Relaxed structures: Pnma SrHfO3(010) on P63/mmc CuAlO2(10-10)

2 cells of SrHfO3(010) on 2 of CuAlO2(10-10), with [100] along [1-210]; the film is strained by −1.9% and −2.0% in the plane and +1.4% along its normal. The learned potential PET-MAD placed the film on the substrate, for up to three pairs of terminations. DFT then relaxed up to 6 Å on each side of the interface, with the rest of the substrate held and the rest of the film rigid, and the same atoms of each slab alone.

The interface (32 Al, 32 Cu, 20 Hf, 124 O and 20 Sr atoms), relaxed in r2SCAN+rVV10:
228
Lattice="5.667 0 0 0 11.297 0 0 0 53.76" pbc="T T F"
O 0 0.961 7.202
O 2.833 0.961 7.202
Cu 0 2.819 7.173
Cu 2.834 2.819 7.173
O 2.831 4.678 7.204
O 5.665 4.678 7.204
Al 1.416 0.203 8.021
Al 4.25 0.203 8.021
Al 1.415 5.437 8.02
Al 4.249 5.437 8.02
O 2.831 6.596 8.73
O 5.665 6.596 8.73
O 2.833 10.343 8.732
O 5.666 10.343 8.732
Cu 2.831 8.469 8.831
Cu 5.665 8.469 8.831
O 1.417 0.965 9.708
O 4.251 0.965 9.708
Cu 1.416 2.822 9.706
Cu 4.249 2.822 9.706
O 1.416 4.679 9.709
O 4.249 4.679 9.709
Al 2.833 5.67 10.466
Al 5.666 5.67 10.466
Al 0 11.273 10.467
Al 2.833 11.273 10.467
O 1.416 6.624 11.28
O 4.25 6.624 11.28
Cu 1.418 8.472 11.271
Cu 4.251 8.472 11.271
O 1.417 10.319 11.281
O 4.251 10.319 11.281
O 0 0.956 12.112
O 2.834 0.956 12.112
Cu 0.001 2.824 12.109
Cu 2.834 2.824 12.109
O 2.833 4.691 12.112
O 5.666 4.691 12.112
Al 1.417 0 12.929
Al 4.25 0 12.929
Al 1.417 5.649 12.929
Al 4.25 5.649 12.929
O 0 6.611 13.747
O 2.834 6.611 13.747
Cu 0 8.473 13.747
Cu 2.834 8.473 13.747
O 0 10.334 13.747
O 2.834 10.334 13.747
O 1.417 0.963 14.565
O 4.25 0.963 14.565
Cu 1.417 2.824 14.565
Cu 4.25 2.824 14.565
O 1.417 4.686 14.565
O 4.25 4.686 14.565
Al 0 0 15.383
Al 2.834 0 15.383
Al 0 5.649 15.383
Al 2.834 5.649 15.383
O 1.417 6.611 16.201
O 4.25 6.611 16.201
Cu 1.417 8.473 16.201
Cu 4.25 8.473 16.201
O 1.417 10.334 16.201
O 4.25 10.334 16.201
O 0 0.963 17.019
O 2.834 0.963 17.019
Cu 0 2.824 17.019
Cu 2.834 2.824 17.019
O 0 4.686 17.019
O 2.834 4.686 17.019
Al 1.417 0 17.837
Al 4.25 0 17.837
Al 1.417 5.649 17.837
Al 4.25 5.649 17.837
O 0 6.611 18.655
O 2.834 6.611 18.655
Cu 0 8.473 18.655
Cu 2.834 8.473 18.655
O 0 10.334 18.655
O 2.834 10.334 18.655
O 1.417 0.963 19.473
O 4.25 0.963 19.473
Cu 1.417 2.824 19.473
Cu 4.25 2.824 19.473
O 1.417 4.686 19.473
O 4.25 4.686 19.473
Al 0 0 20.291
Al 2.834 0 20.291
Al 0 5.649 20.291
Al 2.834 5.649 20.291
O 1.417 6.606 21.11
O 4.25 6.608 21.107
Cu 1.417 8.46 21.097
Cu 4.25 8.464 21.095
O 1.417 10.33 21.1
O 4.25 10.339 21.101
O 0.008 0.983 21.915
O 2.826 0.984 21.915
Cu 0.003 2.844 21.931
Cu 2.831 2.844 21.931
O 0.001 4.683 21.959
O 2.833 4.683 21.959
Al 1.417 0.016 22.695
Al 4.251 0.047 22.7
Al 4.25 5.642 22.823
Al 1.418 5.657 22.817
Cu 2.888 8.454 23.46
Cu 5.614 8.452 23.459
O 2.848 10.339 23.493
O 5.654 10.337 23.491
O 2.844 6.609 23.557
O 5.658 6.607 23.557
O 1.416 0.986 24.419
O 4.252 1.012 24.366
Cu 1.417 2.852 24.369
Cu 4.251 2.88 24.391
O 1.418 4.682 24.511
O 4.25 4.723 24.538
Al 0.019 11.209 25.09
Al 2.818 11.216 25.093
Al 0.024 5.698 25.405
Al 2.812 5.7 25.41
Cu 1.415 8.524 25.524
O 1.416 6.776 25.853
O 1.42 10.351 25.907
O 4.253 6.808 25.968
Cu 4.249 8.682 25.981
O 4.252 10.625 26.062
O 0.01 4.838 27.125
O 2.825 4.851 27.135
O 2.805 1.993 27.945
Hf 1.425 3.479 27.882
Hf 4.264 6.211 28.036
Hf 4.249 0.506 28.056
O 5.665 2.027 28.052
Hf 1.421 9.043 28.118
O 0.032 10.469 28.349
O 2.856 10.4 28.359
O 0.008 7.559 28.476
O 2.863 7.587 28.458
Sr 1.45 0.55 29.904
O 1.401 3.779 29.864
Sr 4.352 3.207 30.019
O 4.194 5.653 30.014
Sr 4.284 9.087 30.019
O 4.165 0.591 30.085
Sr 1.507 6.331 30.125
O 1.358 9.192 30.158
O 0.288 1.721 31.852
O 3.123 2.325 31.95
O 3.076 7.844 31.868
O 0.228 7.333 31.952
Hf 4.219 0.597 32.141
Hf 1.403 3.383 32.141
Hf 4.223 6.188 32.116
Hf 1.386 9.028 32.143
O 5.397 4.516 32.38
O 2.525 5.075 32.379
O 5.391 10.222 32.369
O 2.575 10.709 32.353
Sr 1.243 0.537 34.188
O 4.291 0.914 34.189
O 1.492 3.031 34.189
Sr 4.077 3.414 34.188
Sr 1.243 6.185 34.188
O 4.291 6.563 34.189
O 1.492 8.679 34.189
Sr 4.077 9.062 34.188
O 5.401 4.56 35.972
O 2.562 5.048 35.991
O 5.401 10.209 35.972
O 2.562 10.696 35.991
Hf 4.226 0.566 36.253
Hf 1.391 3.39 36.254
Hf 4.226 6.215 36.253
Hf 1.391 9.039 36.254
O 0.218 1.733 36.518
O 3.048 2.219 36.537
O 0.218 7.382 36.518
O 3.048 7.868 36.537
O 4.162 0.218 38.319
Sr 1.54 0.595 38.318
Sr 4.373 3.367 38.319
O 1.291 3.748 38.32
O 4.162 5.867 38.319
Sr 1.54 6.243 38.318
Sr 4.373 9.015 38.319
O 1.291 9.397 38.32
O 0.221 1.732 40.122
O 3.05 2.22 40.104
O 0.221 7.38 40.122
O 3.05 7.868 40.104
Hf 4.225 0.566 40.383
Hf 1.392 3.39 40.384
Hf 4.225 6.214 40.383
Hf 1.392 9.038 40.384
O 2.564 5.047 40.65
O 2.564 10.695 40.65
O 5.404 4.562 40.668
O 5.404 10.21 40.668
Sr 1.241 0.552 42.433
O 4.299 0.893 42.443
O 1.478 3.065 42.443
Sr 4.076 3.404 42.438
Sr 1.241 6.201 42.433
O 4.299 6.541 42.443
O 1.478 8.713 42.443
Sr 4.076 9.053 42.438
O 5.33 4.493 44.307
O 2.495 5.113 44.309
O 5.33 10.142 44.307
O 2.495 10.761 44.309
Hf 4.231 0.58 44.55
Hf 4.231 6.229 44.55
Hf 1.398 3.377 44.55
Hf 1.398 9.026 44.55
O 0.3 1.651 44.729
O 3.133 2.307 44.738
O 0.3 7.299 44.729
O 3.133 7.955 44.738
Sr 1.559 0.475 46.467
Sr 4.393 3.485 46.473
Sr 1.559 6.123 46.467
Sr 4.393 9.133 46.473
O 4.1 0.286 46.58
O 1.262 3.672 46.578
O 4.1 5.934 46.58
O 1.262 9.32 46.578

The strained slab of Pnma SrHfO3(010) alone (20 Hf, 60 O and 20 Sr atoms), relaxed in r2SCAN+rVV10:
100
Lattice="5.667 0 0 0 11.297 0 0 0 32" pbc="T T F"
O 5.467 4.609 6.588
O 2.634 4.992 6.605
O 5.467 10.257 6.588
O 2.634 10.641 6.605
Hf 4.257 0.502 6.915
Hf 1.42 3.451 6.915
Hf 4.257 6.151 6.915
Hf 1.42 9.1 6.915
O 0.099 1.86 7.117
O 2.932 2.094 7.114
O 0.099 7.508 7.117
O 2.932 7.742 7.114
Sr 1.526 0.627 8.779
Sr 4.358 3.328 8.773
Sr 1.526 6.276 8.779
Sr 4.358 8.976 8.773
O 4.193 0.197 8.873
O 1.346 3.756 8.874
O 4.193 5.846 8.873
O 1.346 9.404 8.874
O 3.071 2.225 10.64
O 3.071 7.874 10.64
O 0.238 1.729 10.657
O 0.238 7.377 10.657
Hf 4.233 0.568 10.946
Hf 1.401 3.388 10.947
Hf 4.233 6.216 10.946
Hf 1.401 9.036 10.947
O 5.417 4.561 11.227
O 2.581 5.044 11.214
O 5.417 10.21 11.227
O 2.581 10.693 11.214
Sr 1.252 0.54 12.992
O 4.3 0.918 12.993
O 1.502 3.034 12.994
Sr 4.087 3.417 12.993
Sr 1.252 6.189 12.992
O 4.3 6.566 12.993
O 1.502 8.683 12.994
Sr 4.087 9.066 12.993
O 5.411 4.564 14.777
O 2.572 5.051 14.795
O 5.411 10.212 14.777
O 2.572 10.7 14.795
Hf 4.235 0.57 15.057
Hf 1.401 3.394 15.058
Hf 4.235 6.218 15.057
Hf 1.401 9.042 15.058
O 0.228 1.737 15.323
O 3.057 2.223 15.341
O 0.228 7.385 15.323
O 3.057 7.872 15.341
O 4.172 0.222 17.123
Sr 1.55 0.598 17.123
Sr 4.383 3.371 17.123
O 1.301 3.752 17.124
O 4.172 5.871 17.123
Sr 1.55 6.247 17.123
Sr 4.383 9.019 17.123
O 1.301 9.4 17.124
O 0.231 1.735 18.926
O 3.06 2.223 18.908
O 0.231 7.384 18.926
O 3.06 7.872 18.908
Hf 4.235 0.569 19.188
Hf 1.402 3.393 19.189
Hf 4.235 6.218 19.188
Hf 1.402 9.042 19.189
O 5.413 4.565 19.473
O 2.574 5.051 19.455
O 5.413 10.214 19.473
O 2.574 10.699 19.455
Sr 1.251 0.556 21.238
O 4.309 0.896 21.247
O 1.488 3.068 21.247
Sr 4.086 3.408 21.243
Sr 1.251 6.204 21.238
O 4.309 6.545 21.247
O 1.488 8.717 21.247
Sr 4.086 9.056 21.243
O 5.34 4.497 23.111
O 2.505 5.116 23.114
O 5.34 10.145 23.111
O 2.505 10.765 23.114
Hf 4.241 0.584 23.354
Hf 1.408 3.381 23.355
Hf 4.241 6.232 23.354
Hf 1.408 9.029 23.355
O 0.31 1.654 23.534
O 3.143 2.311 23.543
O 0.31 7.303 23.534
O 3.143 7.959 23.543
Sr 1.569 0.478 25.272
Sr 4.403 3.488 25.278
Sr 1.569 6.127 25.272
Sr 4.403 9.137 25.278
O 4.11 0.289 25.384
O 1.272 3.675 25.383
O 4.11 5.938 25.384
O 1.272 9.324 25.383

The interface (32 Al, 32 Cu, 20 Hf, 124 O and 20 Sr atoms), relaxed in r2SCAN+rVV10:
228
Lattice="5.667 0 0 0 11.297 0 0 0 53.76" pbc="T T F"
O 0 0.961 6.832
O 2.833 0.961 6.832
Cu 0 2.819 6.803
Cu 2.834 2.819 6.803
O 2.831 4.678 6.834
O 5.665 4.678 6.834
Al 1.415 5.437 7.65
Al 4.249 5.437 7.65
Al 1.416 0.203 7.651
Al 4.25 0.203 7.651
O 2.831 6.596 8.36
O 5.665 6.596 8.36
O 2.833 10.343 8.362
O 5.666 10.343 8.362
Cu 2.831 8.469 8.46
Cu 5.665 8.469 8.46
O 1.417 0.965 9.338
O 4.251 0.965 9.338
Cu 1.416 2.822 9.336
Cu 4.249 2.822 9.336
O 1.416 4.679 9.339
O 4.249 4.679 9.339
Al 2.833 5.67 10.096
Al 5.666 5.67 10.096
Al 0 11.273 10.097
Al 2.833 11.273 10.097
O 1.416 6.624 10.91
O 4.25 6.624 10.91
Cu 1.418 8.472 10.901
Cu 4.251 8.472 10.901
O 1.417 10.319 10.911
O 4.251 10.319 10.911
O 0 0.956 11.742
O 2.834 0.956 11.742
Cu 0.001 2.824 11.739
Cu 2.834 2.824 11.739
O 2.833 4.691 11.742
O 5.666 4.691 11.742
Al 1.417 0 12.559
Al 4.25 0 12.559
Al 1.417 5.649 12.559
Al 4.25 5.649 12.559
O 0 6.611 13.377
O 2.834 6.611 13.377
Cu 0 8.473 13.377
Cu 2.834 8.473 13.377
O 0 10.334 13.377
O 2.834 10.334 13.377
O 1.417 0.963 14.195
O 4.25 0.963 14.195
Cu 1.417 2.824 14.195
Cu 4.25 2.824 14.195
O 1.417 4.686 14.195
O 4.25 4.686 14.195
Al 0 0 15.013
Al 2.834 0 15.013
Al 0 5.649 15.013
Al 2.834 5.649 15.013
O 1.417 6.611 15.831
O 4.25 6.611 15.831
Cu 1.417 8.473 15.831
Cu 4.25 8.473 15.831
O 1.417 10.334 15.831
O 4.25 10.334 15.831
O 0 0.963 16.649
O 2.834 0.963 16.649
Cu 0 2.824 16.649
Cu 2.834 2.824 16.649
O 0 4.686 16.649
O 2.834 4.686 16.649
Al 1.417 0 17.467
Al 4.25 0 17.467
Al 1.417 5.649 17.467
Al 4.25 5.649 17.467
O 0 6.611 18.285
O 2.834 6.611 18.285
Cu 0 8.473 18.285
Cu 2.834 8.473 18.285
O 0 10.334 18.285
O 2.834 10.334 18.285
O 1.417 0.963 19.103
O 4.25 0.963 19.103
Cu 1.417 2.824 19.103
Cu 4.25 2.824 19.103
O 1.417 4.686 19.103
O 4.25 4.686 19.103
Al 0 0 19.921
Al 2.834 0 19.921
Al 0 5.649 19.921
Al 2.834 5.649 19.921
O 1.419 6.605 20.732
O 4.25 6.609 20.735
Cu 1.42 8.475 20.741
Cu 4.25 8.476 20.741
O 1.419 10.344 20.743
O 4.25 10.342 20.747
O 2.839 0.977 21.571
O 5.663 0.977 21.571
Cu 2.839 2.825 21.57
Cu 5.663 2.824 21.567
O 2.841 4.674 21.564
O 5.663 4.672 21.564
Al 1.422 0.037 22.385
Al 4.248 0.024 22.392
Al 1.422 5.618 22.368
Al 4.25 5.635 22.376
O 0.016 6.621 23.119
O 2.824 6.622 23.139
Cu 0.027 8.48 23.121
Cu 2.817 8.482 23.138
O 0.013 10.338 23.151
O 2.824 10.341 23.175
Cu 1.418 2.833 23.999
Cu 4.253 2.832 24.018
O 1.418 0.969 24.086
O 4.252 0.967 24.125
O 1.421 4.696 24.064
O 4.252 4.698 24.116
Al 0.013 5.845 24.782
Al 2.833 5.86 24.824
Al 0.006 11.127 24.813
Al 2.833 11.129 24.862
Cu 4.293 8.497 25.392
O 4.273 6.682 25.521
O 4.266 10.311 25.6
O 1.406 6.5 25.722
O 1.402 10.479 25.768
Cu 1.282 8.498 26.132
O 0.921 8.315 28.12
Sr 1.15 0.233 28.241
O 3.664 0.571 28.171
O 0.904 2.778 28.163
O 3.695 5.859 28.215
Sr 3.982 2.985 28.287
Sr 1.158 5.808 28.281
Sr 3.952 8.437 28.323
O 5.515 10.307 29.941
O 2.701 9.723 29.963
O 2.744 4.013 30.127
O 5.583 4.695 30.086
Hf 3.816 0.153 30.164
Hf 0.997 2.961 30.222
Hf 3.834 5.735 30.244
Hf 0.994 8.633 30.213
O 4.941 1.849 30.446
O 2.136 6.923 30.428
O 4.952 7.483 30.409
O 2.077 1.227 30.472
Sr 0.822 0.169 32.319
Sr 3.669 2.925 32.331
O 1.044 3.27 32.319
O 3.901 5.46 32.326
Sr 0.856 5.783 32.315
Sr 3.684 8.597 32.307
O 1.048 8.939 32.281
O 3.905 11.107 32.292
O 2.166 1.302 34.09
O 4.994 1.79 34.109
O 2.166 6.951 34.09
O 4.994 7.438 34.109
Hf 3.823 0.132 34.372
Hf 0.99 2.957 34.371
Hf 3.823 5.781 34.372
Hf 0.99 8.605 34.371
O 2.65 4.124 34.636
O 2.65 9.773 34.636
O 5.479 4.61 34.655
O 5.479 10.259 34.655
Sr 1.138 0.109 36.437
O 3.722 0.49 36.438
O 0.927 2.609 36.437
Sr 3.972 2.985 36.437
Sr 1.138 5.758 36.437
O 3.722 6.139 36.438
O 0.927 8.258 36.437
Sr 3.972 8.634 36.437
O 2.653 4.122 38.24
O 5.481 4.611 38.222
O 2.653 9.771 38.24
O 5.481 10.259 38.222
Hf 3.824 0.132 38.502
Hf 0.99 2.957 38.502
Hf 3.824 5.78 38.502
Hf 0.99 8.605 38.502
O 2.168 1.304 38.786
O 4.996 1.789 38.768
O 2.168 6.952 38.786
O 4.996 7.438 38.768
Sr 0.842 0.156 40.568
Sr 3.674 2.928 40.567
O 1.055 3.305 40.568
O 3.923 5.422 40.568
Sr 0.842 5.804 40.568
Sr 3.674 8.576 40.567
O 1.055 8.953 40.568
O 3.923 11.07 40.568
O 2.166 1.302 42.351
O 4.994 1.79 42.37
O 2.166 6.951 42.351
O 4.994 7.438 42.37
Hf 3.82 0.126 42.622
Hf 0.985 2.96 42.622
Hf 3.82 5.775 42.622
Hf 0.985 8.609 42.622
O 2.666 4.109 42.901
O 5.501 4.628 42.915
O 2.666 9.757 42.901
O 5.501 10.277 42.915
O 3.758 0.48 44.691
O 0.939 2.604 44.691
O 3.758 6.128 44.691
O 0.939 8.253 44.691
Sr 1.112 0.075 44.797
Sr 3.947 3.014 44.791
Sr 1.112 5.723 44.797
Sr 3.947 8.663 44.791
O 2.537 4.227 46.467
O 5.368 4.502 46.462
O 2.537 9.875 46.467
O 5.368 10.15 46.462
Hf 3.838 0.191 46.655
Hf 1.006 2.894 46.655
Hf 3.838 5.839 46.655
Hf 1.006 8.542 46.655
O 2.194 1.325 46.948
O 5.03 1.755 46.941
O 2.194 6.974 46.948
O 5.03 7.403 46.941

The strained slab of Pnma SrHfO3(010) alone (20 Hf, 60 O and 20 Sr atoms), relaxed in r2SCAN+rVV10:
100
Lattice="5.667 0 0 0 11.297 0 0 0 32" pbc="T T F"
O 3.716 0.4 6.612
O 0.888 2.684 6.611
O 3.717 6.047 6.612
O 0.886 8.329 6.611
Sr 1.161 0.224 6.731
Sr 3.993 2.862 6.734
Sr 1.161 5.87 6.73
Sr 3.996 8.511 6.734
O 2.741 4.037 8.468
O 5.574 4.693 8.46
O 2.74 9.686 8.466
O 5.572 10.34 8.457
Hf 3.838 0.114 8.646
Hf 1.004 2.969 8.646
Hf 3.838 5.763 8.646
Hf 1.004 8.616 8.646
O 2.106 1.234 8.88
O 4.939 1.849 8.876
O 2.105 6.882 8.879
O 4.938 7.498 8.877
O 1.06 3.277 10.743
O 3.908 5.456 10.744
O 1.06 8.926 10.743
O 3.908 11.104 10.743
Sr 0.847 0.146 10.758
Sr 3.68 2.936 10.761
Sr 0.848 5.794 10.758
Sr 3.681 8.584 10.762
O 2.173 1.299 12.529
O 5.001 1.786 12.547
O 2.173 6.947 12.529
O 5.001 7.435 12.547
Hf 3.83 0.129 12.81
Hf 0.997 2.954 12.809
Hf 3.83 5.777 12.81
Hf 0.997 8.602 12.809
O 2.657 4.12 13.075
O 5.486 4.607 13.093
O 2.657 9.769 13.075
O 5.486 10.255 13.093
Sr 1.145 0.106 14.876
O 3.729 0.487 14.876
O 0.934 2.606 14.876
Sr 3.979 2.982 14.875
Sr 1.145 5.754 14.876
O 3.729 6.135 14.876
O 0.934 8.254 14.876
Sr 3.979 8.63 14.875
O 2.659 4.119 16.678
O 5.488 4.607 16.66
O 2.659 9.768 16.678
O 5.488 10.256 16.66
Hf 3.831 0.128 16.941
Hf 0.997 2.953 16.94
Hf 3.831 5.777 16.941
Hf 0.997 8.602 16.94
O 2.175 1.3 17.225
O 5.003 1.786 17.207
O 2.175 6.949 17.225
O 5.003 7.434 17.207
Sr 0.848 0.152 19.006
Sr 3.681 2.924 19.005
O 1.062 3.301 19.006
O 3.93 5.418 19.007
Sr 0.848 5.801 19.006
Sr 3.681 8.572 19.005
O 1.062 8.95 19.006
O 3.93 11.067 19.007
O 2.173 1.299 20.79
O 5.001 1.786 20.808
O 2.173 6.947 20.79
O 5.001 7.435 20.808
Hf 3.827 0.123 21.061
Hf 0.991 2.957 21.06
Hf 3.827 5.771 21.061
Hf 0.991 8.605 21.06
O 2.673 4.105 21.339
O 2.673 9.754 21.339
O 5.508 4.625 21.354
O 5.508 10.273 21.354
O 3.764 0.476 23.13
O 0.946 2.601 23.129
O 3.764 6.125 23.13
O 0.946 8.249 23.129
Sr 1.119 0.071 23.235
Sr 3.954 3.011 23.23
Sr 1.119 5.72 23.235
Sr 3.954 8.659 23.23
O 2.544 4.223 24.905
O 5.375 4.498 24.901
O 2.544 9.872 24.905
O 5.375 10.147 24.901
Hf 3.845 0.188 25.094
Hf 1.013 2.89 25.093
Hf 3.845 5.836 25.094
Hf 1.013 8.539 25.093
O 2.201 1.322 25.386
O 5.037 1.751 25.379
O 2.201 6.97 25.386
O 5.037 7.4 25.379
